Relaxed structures: R-3c GaF3(01-12) on P4/ncc Sr3SiO5(110)

4 cells of GaF3(01-12) on 1 of Sr3SiO5(110), with [2-1-10] along [1-10]; the film is strained by +3.6% and +1.1% in the plane and −0.1% along its normal. The learned potential PET-MAD placed the film on the substrate, for up to three pairs of terminations. DFT then relaxed up to 6 Å on each side of the interface, with the rest of the substrate held and the rest of the film rigid, and the same atoms of each slab alone.

The interface (144 F, 48 Ga, 80 O, 16 Si and 48 Sr atoms), relaxed in r2SCAN+rVV10:
336
Lattice="9.7616 0 0 0 10.7872 0 0 0 56" pbc="T T F"
O 6.823 2.917 7.56
O 7.824 8.396 7.55
Sr 7.28 5.255 7.736
Sr 7.367 10.729 7.729
Sr 4.749 2.405 8.06
Sr 0.114 7.836 8.059
O 9.662 4.803 8.382
O 4.971 10.264 8.362
O 9.488 0.909 8.578
O 5.175 6.287 8.563
O 3.806 4.108 9.591
O 1.08 9.508 9.605
Sr 7.974 2.668 9.8
Si 4.896 5.316 9.829
Sr 6.672 8.075 9.764
Si 9.753 10.717 9.841
Si 4.853 0.073 9.859
Sr 1.767 2.731 9.938
Si 0.02 5.46 9.852
O 8.55 6.54 9.946
Sr 3.108 8.113 9.939
O 6.092 1.139 9.993
O 3.524 0.998 10.098
O 1.353 6.383 10.079
O 6.298 4.517 10.18
O 8.35 9.922 10.19
O 9.683 4.288 10.985
O 4.945 9.66 10.962
O 0.391 0.925 11.089
O 4.489 6.309 11.076
Sr 4.915 2.737 11.652
Sr 9.722 8.127 11.651
Sr 2.449 0.073 12.305
O 7.398 2.451 12.323
O 2.43 2.983 12.278
Sr 7.368 5.364 12.28
Sr 2.429 5.469 12.303
O 7.244 7.842 12.315
O 2.448 8.368 12.277
Sr 7.269 10.756 12.28
Sr 0 2.697 12.915
Sr 4.881 8.09 12.915
O 4.632 0.995 13.451
O 5.129 4.399 13.451
O 0.248 6.388 13.451
O 9.513 9.792 13.451
O 1.274 0.995 14.476
O 8.488 4.399 14.476
O 3.607 6.388 14.476
O 6.154 9.792 14.476
Si 0 0 14.725
Si 4.881 0 14.725
Sr 3.071 2.697 14.725
Sr 6.69 2.697 14.725
Si 0 5.394 14.725
Si 4.881 5.394 14.725
Sr 1.81 8.09 14.725
Sr 7.952 8.09 14.725
O 8.488 0.995 14.973
O 1.274 4.399 14.973
O 6.154 6.388 14.973
O 3.607 9.792 14.973
O 5.129 0.995 15.998
O 4.632 4.399 15.998
O 9.513 6.388 15.998
O 0.248 9.792 15.998
Sr 0 2.697 16.534
Sr 4.881 8.09 16.534
Sr 7.321 0.075 17.165
O 2.44 2.415 17.165
O 7.321 2.979 17.165
Sr 2.44 5.318 17.165
Sr 7.321 5.469 17.165
O 2.44 7.809 17.165
O 7.321 8.372 17.165
Sr 2.44 10.712 17.165
Sr 4.881 2.697 17.796
Sr 0 8.09 17.796
O 9.513 0.995 18.332
O 0.248 4.399 18.332
O 5.129 6.388 18.332
O 4.632 9.792 18.332
O 6.154 0.995 19.357
O 3.607 4.399 19.357
O 8.488 6.388 19.357
O 1.274 9.792 19.357
Si 0 0 19.605
Si 4.881 0 19.605
Sr 1.81 2.697 19.605
Sr 7.952 2.697 19.605
Si 0 5.394 19.605
Si 4.881 5.394 19.605
Sr 3.071 8.09 19.605
Sr 6.69 8.09 19.605
O 3.607 0.995 19.854
O 6.154 4.399 19.854
O 1.274 6.388 19.854
O 8.488 9.792 19.854
O 0.248 0.995 20.879
O 9.513 4.399 20.879
O 4.632 6.388 20.879
O 5.129 9.792 20.879
Sr 4.926 2.692 21.403
Sr 0.026 8.095 21.382
Sr 2.486 0.144 22.032
O 2.458 2.901 22.047
Sr 7.346 5.329 22.041
Sr 2.407 5.406 21.99
O 2.376 8.47 22.049
O 7.312 2.444 22.086
O 7.397 7.916 22.061
Sr 7.245 10.752 22.095
Sr 9.719 2.701 22.746
Sr 4.845 8.131 22.678
O 0.203 6.26 22.949
O 4.707 0.814 23.013
O 5.131 4.441 23.125
O 9.589 9.699 24.097
O 3.441 6.336 24.168
O 8.411 4.535 24.297
O 6.286 9.859 24.293
Sr 3.145 2.762 24.421
Si 0.012 5.446 24.361
Si 4.829 5.458 24.37
Sr 7.947 7.961 24.433
Si 4.945 10.781 24.415
O 1.483 0.926 24.528
O 5.949 6.631 24.508
Sr 1.781 8.179 24.48
O 1.186 4.303 24.596
O 8.68 1.374 24.75
Sr 6.605 2.798 24.687
O 3.78 9.648 24.729
Si 0.057 0.246 24.985
O 0.092 6.636 25.444
O 4.816 1.178 25.51
O 4.608 4.476 25.629
Sr 4.964 8.045 26.334
Sr 9.645 2.901 26.42
Sr 2.508 5.427 26.461
Sr 2.847 0.282 26.669
O 0.288 10.777 26.66
O 2.624 7.926 26.946
O 2.23 2.729 27.053
F 7.138 2.641 27.169
F 0.411 4.998 27.367
F 5.663 10.135 27.377
F 6.051 6 27.489
F 8.268 9.5 28.424
F 3.674 4.472 28.544
F 8.869 6.917 28.509
F 4.213 1.456 28.552
F 8.973 1.615 28.556
Ga 0.057 10.693 28.557
F 8.321 4.25 28.734
Ga 2.539 8.037 28.749
F 3.562 9.721 28.698
Ga 2.637 2.731 28.796
F 4.255 7.057 28.765
F 1.639 0.907 28.979
Ga 7.381 2.628 28.988
Ga 5.24 5.444 29.035
F 0.975 9.107 29.016
Ga 0.084 5.309 29.102
Ga 5.172 10.66 29.054
F 1.612 6.409 29.249
Ga 7.601 7.975 29.292
F 6.642 0.95 29.432
F 5.915 3.709 29.402
F 1.101 3.739 29.489
F 6.049 8.952 29.555
F 6.717 6.423 29.825
F 9.423 0.032 30.593
F 3.16 2.728 30.634
F 2.996 8.178 30.655
F 4.49 0.049 30.783
F 8.067 2.741 30.754
F 4.482 5.472 30.783
F 9.252 5.54 30.82
F 8.372 8.244 30.898
F 1.125 1.813 32.045
F 5.994 1.815 32.102
F 1.663 4.51 32.073
F 6.56 4.519 32.102
F 1.12 7.182 32.094
F 6.016 7.253 32.121
F 1.664 9.908 32.083
F 6.57 9.903 32.09
Ga 0.162 0.209 32.432
Ga 5.061 0.206 32.547
Ga 2.619 2.905 32.476
Ga 7.495 2.907 32.526
Ga 5.064 5.617 32.534
Ga 2.608 8.303 32.485
Ga 0.181 5.599 32.561
Ga 7.514 8.311 32.572
F 3.56 1.308 32.963
F 8.441 1.308 32.963
F 4.122 3.993 32.969
F 9.003 3.993 32.969
F 3.56 6.702 32.963
F 8.441 6.702 32.963
F 4.122 9.387 32.969
F 9.003 9.387 32.969
F 0.831 0.404 34.281
F 5.711 0.404 34.281
F 1.976 3.094 34.277
F 6.857 3.094 34.277
F 0.831 5.797 34.281
F 5.711 5.797 34.281
F 1.976 8.487 34.277
F 6.857 8.487 34.277
F 4.124 2.186 35.582
F 9.005 2.186 35.582
F 3.567 4.872 35.587
F 8.448 4.872 35.587
F 4.124 7.58 35.582
F 9.005 7.58 35.582
F 3.567 10.266 35.587
F 8.448 10.266 35.587
Ga 0.183 0.582 36.043
Ga 5.064 0.582 36.043
Ga 2.617 3.279 36.046
Ga 7.498 3.279 36.046
Ga 0.183 5.976 36.043
Ga 5.064 5.976 36.043
Ga 2.617 8.673 36.046
Ga 7.498 8.673 36.046
F 1.682 1.672 36.498
F 6.562 1.672 36.498
F 1.119 4.38 36.492
F 6 4.38 36.492
F 1.682 7.065 36.498
F 6.562 7.065 36.498
F 1.119 9.774 36.492
F 6 9.774 36.492
F 4.416 0.772 37.806
F 9.297 0.772 37.806
F 3.271 3.476 37.81
F 8.152 3.476 37.81
F 4.416 6.166 37.806
F 9.297 6.166 37.806
F 3.271 8.869 37.81
F 8.152 8.869 37.81
F 1.127 2.551 39.116
F 6.008 2.551 39.116
F 1.684 5.258 39.111
F 6.565 5.258 39.111
F 1.127 7.945 39.116
F 6.008 7.945 39.116
F 1.684 10.652 39.111
F 6.565 10.652 39.111
Ga 0.176 0.958 39.575
Ga 5.057 0.958 39.575
Ga 2.624 3.654 39.573
Ga 7.504 3.654 39.573
Ga 0.176 6.351 39.575
Ga 5.057 6.351 39.575
Ga 2.624 9.048 39.573
Ga 7.504 9.048 39.573
F 3.56 2.059 40.021
F 8.441 2.059 40.021
F 4.122 4.744 40.027
F 9.003 4.744 40.027
F 3.56 7.453 40.021
F 8.441 7.453 40.021
F 4.122 10.137 40.027
F 9.003 10.137 40.027
F 0.831 1.155 41.339
F 5.711 1.155 41.339
F 1.976 3.845 41.335
F 6.857 3.845 41.335
F 0.831 6.548 41.339
F 5.711 6.548 41.339
F 1.976 9.238 41.335
F 6.857 9.238 41.335
F 3.567 0.23 42.645
F 8.448 0.23 42.645
F 4.124 2.937 42.64
F 9.005 2.937 42.64
F 3.567 5.623 42.645
F 8.448 5.623 42.645
F 4.124 8.331 42.64
F 9.005 8.331 42.64
Ga 0.186 1.327 43.064
Ga 5.067 1.327 43.064
Ga 2.632 4.027 43.131
Ga 7.513 4.027 43.131
Ga 0.186 6.721 43.064
Ga 5.067 6.721 43.064
Ga 2.632 9.42 43.131
Ga 7.513 9.42 43.131
F 1.663 2.431 43.543
F 6.544 2.431 43.543
F 1.141 5.132 43.549
F 6.022 5.132 43.549
F 1.663 7.825 43.543
F 6.544 7.825 43.543
F 1.141 10.526 43.549
F 6.022 10.526 43.549
F 4.358 1.459 44.788
F 9.239 1.459 44.788
F 4.358 6.853 44.788
F 9.239 6.853 44.788
F 3.216 4.159 44.944
F 8.096 4.159 44.944
F 3.216 9.552 44.944
F 8.096 9.552 44.944
F 1.697 0.512 46.231
F 6.578 0.512 46.231
F 1.254 3.051 46.231
F 6.135 3.051 46.231
F 1.697 5.905 46.231
F 6.578 5.905 46.231
F 1.254 8.445 46.231
F 6.135 8.445 46.231
Ga 0.194 1.558 46.484
Ga 5.075 1.558 46.484
Ga 0.194 6.951 46.484
Ga 5.075 6.951 46.484
Ga 2.679 4.273 46.802
Ga 7.56 4.273 46.802
Ga 2.679 9.666 46.802
Ga 7.56 9.666 46.802
F 4.192 0.06 47.114
F 9.073 0.06 47.114
F 4.192 5.453 47.114
F 9.073 5.453 47.114
F 3.781 2.686 47.166
F 8.662 2.686 47.166
F 3.781 8.08 47.166
F 8.662 8.08 47.166
F 2.03 4.377 48.415
F 6.911 4.377 48.415
F 2.03 9.77 48.415
F 6.911 9.77 48.415

The strained slab of R-3c GaF3(01-12) alone (144 F and 48 Ga atoms), relaxed in r2SCAN+rVV10:
192
Lattice="9.7616 0 0 0 10.7872 0 0 0 34.56" pbc="T T F"
F 0.769 5.143 6.688
F 5.651 5.145 6.687
F 0.769 10.536 6.687
F 5.652 10.539 6.689
F 3.917 1.437 7.939
F 8.794 1.434 7.943
F 3.917 6.833 7.94
F 8.795 6.829 7.943
F 3.498 4.072 7.999
F 8.376 4.074 7.998
F 3.498 9.466 7.999
F 8.377 9.467 7.998
Ga 0.137 5.244 8.305
Ga 5.018 5.245 8.304
Ga 0.137 10.636 8.304
Ga 5.018 10.639 8.305
Ga 2.618 2.565 8.609
Ga 7.497 2.566 8.609
Ga 2.616 7.959 8.608
Ga 7.498 7.96 8.609
F 1.56 1.067 8.869
F 6.444 1.066 8.867
F 1.11 3.607 8.855
F 5.988 3.607 8.857
F 1.557 6.463 8.871
F 6.443 6.46 8.868
F 1.107 8.998 8.857
F 5.989 9.001 8.855
F 4.489 5.359 10.159
F 9.367 5.367 10.159
F 4.485 10.754 10.16
F 9.368 10.756 10.159
F 3.332 2.675 10.299
F 8.212 2.674 10.299
F 3.331 8.068 10.299
F 8.213 8.068 10.299
F 1.159 1.704 11.552
F 6.041 1.703 11.553
F 1.685 4.397 11.552
F 6.566 4.397 11.55
F 1.159 7.098 11.551
F 6.042 7.097 11.553
F 1.684 9.79 11.55
F 6.565 9.79 11.552
Ga 0.192 0.105 11.964
Ga 5.072 0.105 11.964
Ga 2.637 2.806 12.025
Ga 7.518 2.806 12.026
Ga 0.192 5.499 11.963
Ga 5.073 5.498 11.964
Ga 2.637 8.199 12.025
Ga 7.518 8.199 12.026
F 3.583 1.202 12.438
F 8.463 1.202 12.438
F 4.145 3.887 12.445
F 9.026 3.887 12.445
F 3.583 6.595 12.438
F 8.463 6.595 12.438
F 4.145 9.28 12.445
F 9.026 9.28 12.445
F 0.853 0.297 13.757
F 5.734 0.297 13.757
F 1.999 2.987 13.753
F 6.879 2.987 13.753
F 0.853 5.691 13.757
F 5.734 5.691 13.757
F 1.999 8.381 13.753
F 6.879 8.381 13.753
F 4.147 2.079 15.058
F 9.028 2.079 15.058
F 3.59 4.766 15.063
F 8.471 4.766 15.063
F 4.147 7.473 15.058
F 9.028 7.473 15.058
F 3.59 10.16 15.063
F 8.471 10.16 15.063
Ga 0.206 0.475 15.519
Ga 5.087 0.475 15.519
Ga 2.639 3.173 15.522
Ga 7.52 3.173 15.522
Ga 0.206 5.869 15.519
Ga 5.087 5.869 15.519
Ga 2.639 8.566 15.522
Ga 7.52 8.566 15.522
F 1.704 1.565 15.974
F 6.585 1.565 15.974
F 1.142 4.274 15.968
F 6.023 4.274 15.968
F 1.704 6.959 15.974
F 6.585 6.959 15.974
F 1.142 9.667 15.968
F 6.023 9.667 15.968
F 4.439 0.666 17.282
F 9.32 0.666 17.282
F 3.294 3.369 17.286
F 8.174 3.369 17.286
F 4.439 6.059 17.282
F 9.32 6.059 17.282
F 3.294 8.763 17.286
F 8.174 8.763 17.286
F 1.15 2.445 18.592
F 6.03 2.445 18.592
F 1.707 5.152 18.587
F 6.587 5.152 18.587
F 1.15 7.838 18.592
F 6.03 7.838 18.592
F 1.707 10.545 18.587
F 6.587 10.545 18.587
Ga 2.646 3.548 19.048
Ga 7.527 3.548 19.048
Ga 2.646 8.941 19.048
Ga 7.527 8.941 19.048
Ga 0.199 0.851 19.051
Ga 5.08 0.851 19.051
Ga 0.199 6.245 19.051
Ga 5.08 6.245 19.051
F 3.583 1.952 19.497
F 8.463 1.952 19.497
F 4.145 4.637 19.503
F 9.026 4.637 19.503
F 3.583 7.346 19.497
F 8.463 7.346 19.497
F 4.145 10.031 19.503
F 9.026 10.031 19.503
F 0.853 1.048 20.815
F 5.734 1.048 20.815
F 1.999 3.738 20.811
F 6.879 3.738 20.811
F 0.853 6.442 20.815
F 5.734 6.442 20.815
F 1.999 9.132 20.811
F 6.879 9.132 20.811
F 3.59 0.123 22.121
F 8.471 0.123 22.121
F 4.147 2.831 22.116
F 9.028 2.831 22.116
F 3.59 5.517 22.121
F 8.471 5.517 22.121
F 4.147 8.224 22.116
F 9.028 8.224 22.116
Ga 0.209 1.221 22.54
Ga 5.09 1.221 22.54
Ga 0.209 6.615 22.54
Ga 5.09 6.615 22.54
Ga 2.655 3.92 22.607
Ga 7.535 3.92 22.607
Ga 2.655 9.314 22.607
Ga 7.535 9.314 22.607
F 1.686 2.325 23.019
F 6.566 2.325 23.019
F 1.164 5.026 23.024
F 6.044 5.026 23.024
F 1.686 7.718 23.019
F 6.566 7.718 23.019
F 1.164 10.42 23.024
F 6.044 10.42 23.024
F 4.381 1.353 24.264
F 9.262 1.353 24.264
F 4.381 6.747 24.264
F 9.262 6.747 24.264
F 3.238 4.052 24.42
F 8.119 4.052 24.42
F 3.238 9.446 24.42
F 8.119 9.446 24.42
F 1.72 0.405 25.707
F 6.601 0.405 25.707
F 1.277 2.945 25.707
F 6.158 2.945 25.707
F 1.72 5.799 25.707
F 6.601 5.799 25.707
F 1.277 8.338 25.707
F 6.158 8.338 25.707
Ga 0.216 1.451 25.96
Ga 5.097 1.451 25.96
Ga 0.216 6.845 25.96
Ga 5.097 6.845 25.96
Ga 2.702 4.166 26.278
Ga 7.582 4.166 26.278
Ga 2.702 9.56 26.278
Ga 7.582 9.56 26.278
F 3.804 2.579 26.642
F 8.685 2.579 26.642
F 4.215 5.347 26.59
F 9.096 5.347 26.59
F 3.804 7.973 26.642
F 8.685 7.973 26.642
F 4.215 10.74 26.59
F 9.096 10.74 26.59
F 2.053 4.27 27.891
F 6.934 4.27 27.891
F 2.053 9.664 27.891
F 6.934 9.664 27.891

The interface (144 F, 48 Ga, 80 O, 16 Si and 48 Sr atoms), relaxed in r2SCAN+rVV10:
336
Lattice="9.7616 0 0 0 10.7872 0 0 0 56" pbc="T T F"
Sr 5.077 8.151 6.912
O 7.12 8.698 7.302
O 7.098 2.834 7.444
Sr 7.771 0.193 7.593
Sr 7.636 5.139 7.749
Sr 4.956 2.614 8.082
O 5.276 6.203 8.317
O 4.321 9.67 8.512
O 0.051 0.911 8.618
O 0.006 4.439 8.652
O 6.069 0.807 9.293
O 3.73 4.256 9.488
Si 4.945 5.325 9.682
Si 4.733 10.724 9.701
Sr 1.747 2.79 9.84
Sr 6.831 8.172 9.828
Sr 8.052 2.581 9.888
O 8.455 6.396 9.888
Si 0.106 0.001 9.964
O 3.62 1.11 9.98
O 6.244 4.34 9.965
Si 9.751 5.402 9.959
Sr 2.94 8.051 9.983
O 1.29 9.719 10.147
O 8.436 10.006 10.154
O 1.313 6.277 10.272
O 4.702 6.388 10.897
O 5.005 9.794 11.023
O 0.271 1.13 11.15
O 9.517 4.33 11.188
Sr 4.853 2.706 11.639
Sr 9.745 8.091 11.618
Sr 2.423 0.048 12.239
O 7.274 2.366 12.243
Sr 7.34 5.355 12.216
O 2.456 3 12.261
Sr 2.447 5.46 12.347
O 7.282 7.873 12.294
O 2.506 8.277 12.348
Sr 7.285 10.704 12.329
Sr 0 2.697 12.912
Sr 4.881 8.09 12.912
O 4.632 0.995 13.449
O 5.129 4.399 13.449
O 0.248 6.388 13.449
O 9.513 9.792 13.449
O 1.274 0.995 14.474
O 8.488 4.399 14.474
O 3.607 6.388 14.474
O 6.154 9.792 14.474
Si 0 0 14.722
Si 4.881 0 14.722
Sr 3.071 2.697 14.722
Sr 6.69 2.697 14.722
Si 0 5.394 14.722
Si 4.881 5.394 14.722
Sr 1.81 8.09 14.722
Sr 7.952 8.09 14.722
O 8.488 0.995 14.97
O 1.274 4.399 14.97
O 6.154 6.388 14.97
O 3.607 9.792 14.97
O 5.129 0.995 15.995
O 4.632 4.399 15.995
O 9.513 6.388 15.995
O 0.248 9.792 15.995
Sr 0 2.697 16.532
Sr 4.881 8.09 16.532
Sr 7.321 0.075 17.162
O 2.44 2.415 17.162
O 7.321 2.979 17.162
Sr 2.44 5.318 17.162
Sr 7.321 5.469 17.162
O 2.44 7.809 17.162
O 7.321 8.372 17.162
Sr 2.44 10.712 17.162
Sr 4.881 2.697 17.793
Sr 0 8.09 17.793
O 9.513 0.995 18.329
O 0.248 4.399 18.329
O 5.129 6.388 18.329
O 4.632 9.792 18.329
O 6.154 0.995 19.354
O 3.607 4.399 19.354
O 8.488 6.388 19.354
O 1.274 9.792 19.354
Si 0 0 19.603
Si 4.881 0 19.603
Sr 1.81 2.697 19.603
Sr 7.952 2.697 19.603
Si 0 5.394 19.603
Si 4.881 5.394 19.603
Sr 3.071 8.09 19.603
Sr 6.69 8.09 19.603
O 3.607 0.995 19.851
O 6.154 4.399 19.851
O 1.274 6.388 19.851
O 8.488 9.792 19.851
O 0.248 0.995 20.876
O 9.513 4.399 20.876
O 4.632 6.388 20.876
O 5.129 9.792 20.876
Sr 4.894 2.669 21.363
Sr 0.022 8.084 21.405
Sr 2.482 5.424 21.989
O 7.439 7.889 22.041
O 2.415 8.332 22.028
Sr 7.346 10.728 21.985
Sr 2.422 0.057 22.051
O 7.312 2.441 22.102
O 2.379 2.92 22.09
Sr 7.302 5.324 22.109
Sr 9.722 2.665 22.712
Sr 4.887 8.099 22.743
O 4.586 0.981 23.072
O 5.009 4.327 23.096
O 0.375 6.184 23.214
O 9.702 10.105 23.168
O 6.224 9.933 24.072
O 6.174 6.388 24.238
O 3.539 6.294 24.264
Sr 1.846 8.073 24.342
Sr 3.196 2.73 24.39
O 8.603 4.279 24.395
Si 4.912 5.385 24.36
Sr 7.845 8.12 24.407
Si 4.87 10.784 24.363
Sr 6.652 2.647 24.518
O 3.634 9.718 24.55
Si 0.047 0.054 24.639
Si 0.064 5.35 24.602
O 1.416 0.989 24.805
O 8.64 1.174 24.887
O 1.33 4.383 25.095
O 4.847 1.06 25.599
O 4.761 4.373 25.624
O 0.087 9.552 25.638
O 9.57 6.553 25.671
Sr 0.168 2.678 26.45
Sr 2.944 5.367 26.836
Sr 3.033 10.786 26.828
Sr 0.04 8.047 27.421
O 2.142 2.236 27.731
O 2.311 7.639 27.741
F 0.64 4.894 27.959
F 5.469 10.146 27.97
F 5.876 5.101 28.125
F 0.743 10.403 28.058
F 8.895 1.259 29.182
F 8.41 3.798 29.18
F 3.583 4.1 29.221
F 8.761 6.584 29.219
F 8.31 9.159 29.179
F 4.186 1.286 29.283
Ga 2.585 2.399 29.449
F 4.222 6.681 29.393
F 3.421 9.535 29.399
Ga 2.636 7.762 29.5
Ga 0.181 4.998 29.71
Ga 5.143 5.052 29.731
Ga 5.061 10.444 29.678
Ga 0.276 10.527 29.783
Ga 7.546 2.329 29.926
Ga 7.462 7.727 30.005
F 6.624 0.736 30.081
F 1.566 6.192 30.1
F 0.97 8.801 30.078
F 6.028 3.332 30.166
F 1.08 3.441 30.178
F 5.958 8.76 30.203
F 1.672 0.827 30.261
F 6.608 6.159 30.404
F 3.19 2.56 31.39
F 3.14 7.909 31.405
F 4.5 5.133 31.505
F 9.273 5.209 31.46
F 4.541 10.605 31.488
F 9.264 10.618 31.47
F 8.291 2.502 31.57
F 8.304 7.945 31.593
F 1.151 1.551 32.825
F 6.087 1.551 32.793
F 6.604 4.241 32.819
F 1.694 4.26 32.806
F 1.138 6.949 32.823
F 6.061 6.959 32.833
F 1.679 9.647 32.793
F 6.6 9.633 32.814
Ga 2.664 2.653 33.183
Ga 0.216 5.345 33.245
Ga 2.653 8.04 33.207
Ga 7.547 2.655 33.295
Ga 5.094 5.341 33.258
Ga 7.545 8.046 33.304
Ga 0.216 10.743 33.26
Ga 5.099 10.74 33.257
F 3.603 1.047 33.694
F 8.484 1.047 33.694
F 4.165 3.732 33.7
F 9.046 3.732 33.7
F 3.603 6.441 33.694
F 8.484 6.441 33.694
F 4.165 9.125 33.7
F 9.046 9.125 33.7
F 0.873 0.142 35.012
F 5.754 0.142 35.012
F 2.019 2.832 35.008
F 6.9 2.832 35.008
F 0.873 5.536 35.012
F 5.754 5.536 35.012
F 2.019 8.226 35.008
F 6.9 8.226 35.008
F 4.167 1.925 36.313
F 9.048 1.925 36.313
F 3.61 4.611 36.317
F 8.491 4.611 36.317
F 4.167 7.318 36.313
F 9.048 7.318 36.313
F 3.61 10.005 36.317
F 8.491 10.005 36.317
Ga 0.226 0.321 36.774
Ga 5.107 0.321 36.774
Ga 2.66 3.018 36.777
Ga 7.54 3.018 36.777
Ga 0.226 5.714 36.774
Ga 5.107 5.714 36.774
Ga 2.66 8.412 36.777
Ga 7.54 8.412 36.777
F 1.725 1.411 37.229
F 6.605 1.411 37.229
F 1.162 4.119 37.223
F 6.043 4.119 37.223
F 1.725 6.804 37.229
F 6.605 6.804 37.229
F 1.162 9.513 37.223
F 6.043 9.513 37.223
F 4.459 0.511 38.537
F 9.34 0.511 38.537
F 3.314 3.215 38.541
F 8.195 3.215 38.541
F 4.459 5.905 38.537
F 9.34 5.905 38.537
F 3.314 8.608 38.541
F 8.195 8.608 38.541
F 1.17 2.29 39.847
F 6.051 2.29 39.847
F 1.727 4.997 39.842
F 6.608 4.997 39.842
F 1.17 7.684 39.847
F 6.051 7.684 39.847
F 1.727 10.391 39.842
F 6.608 10.391 39.842
Ga 0.219 0.697 40.306
Ga 5.1 0.697 40.306
Ga 2.666 3.393 40.303
Ga 7.547 3.393 40.303
Ga 0.219 6.09 40.306
Ga 5.1 6.09 40.306
Ga 2.666 8.787 40.303
Ga 7.547 8.787 40.303
F 3.603 1.798 40.752
F 8.484 1.798 40.752
F 4.165 4.483 40.758
F 9.046 4.483 40.758
F 3.603 7.191 40.752
F 8.484 7.191 40.752
F 4.165 9.876 40.758
F 9.046 9.876 40.758
F 0.873 0.893 42.07
F 5.754 0.893 42.07
F 2.019 3.583 42.066
F 6.9 3.583 42.066
F 0.873 6.287 42.07
F 5.754 6.287 42.07
F 2.019 8.977 42.066
F 6.9 8.977 42.066
F 4.167 2.676 43.371
F 9.048 2.676 43.371
F 3.61 5.362 43.376
F 8.491 5.362 43.376
F 4.167 8.069 43.371
F 9.048 8.069 43.371
F 3.61 10.756 43.376
F 8.491 10.756 43.376
Ga 0.229 1.066 43.795
Ga 5.11 1.066 43.795
Ga 0.229 6.46 43.795
Ga 5.11 6.46 43.795
Ga 2.675 3.766 43.862
Ga 7.556 3.766 43.862
Ga 2.675 9.159 43.862
Ga 7.556 9.159 43.862
F 1.706 2.17 44.274
F 6.587 2.17 44.274
F 1.184 4.871 44.279
F 6.065 4.871 44.279
F 1.706 7.564 44.274
F 6.587 7.564 44.274
F 1.184 10.265 44.279
F 6.065 10.265 44.279
F 4.401 1.198 45.518
F 9.282 1.198 45.518
F 4.401 6.592 45.518
F 9.282 6.592 45.518
F 3.258 3.897 45.675
F 8.139 3.897 45.675
F 3.258 9.291 45.675
F 8.139 9.291 45.675
F 1.74 0.251 46.962
F 6.621 0.251 46.962
F 1.297 2.79 46.962
F 6.178 2.79 46.962
F 1.74 5.644 46.962
F 6.621 5.644 46.962
F 1.297 8.184 46.962
F 6.178 8.184 46.962
Ga 0.237 1.296 47.215
Ga 5.117 1.296 47.215
Ga 0.237 6.69 47.215
Ga 5.117 6.69 47.215
Ga 2.722 4.012 47.533
Ga 7.603 4.012 47.533
Ga 2.722 9.405 47.533
Ga 7.603 9.405 47.533
F 4.235 5.192 47.845
F 9.116 5.192 47.845
F 4.235 10.586 47.845
F 9.116 10.586 47.845
F 3.824 2.425 47.897
F 8.705 2.425 47.897
F 3.824 7.818 47.897
F 8.705 7.818 47.897
F 2.073 4.115 49.146
F 6.954 4.115 49.146
F 2.073 9.509 49.146
F 6.954 9.509 49.146
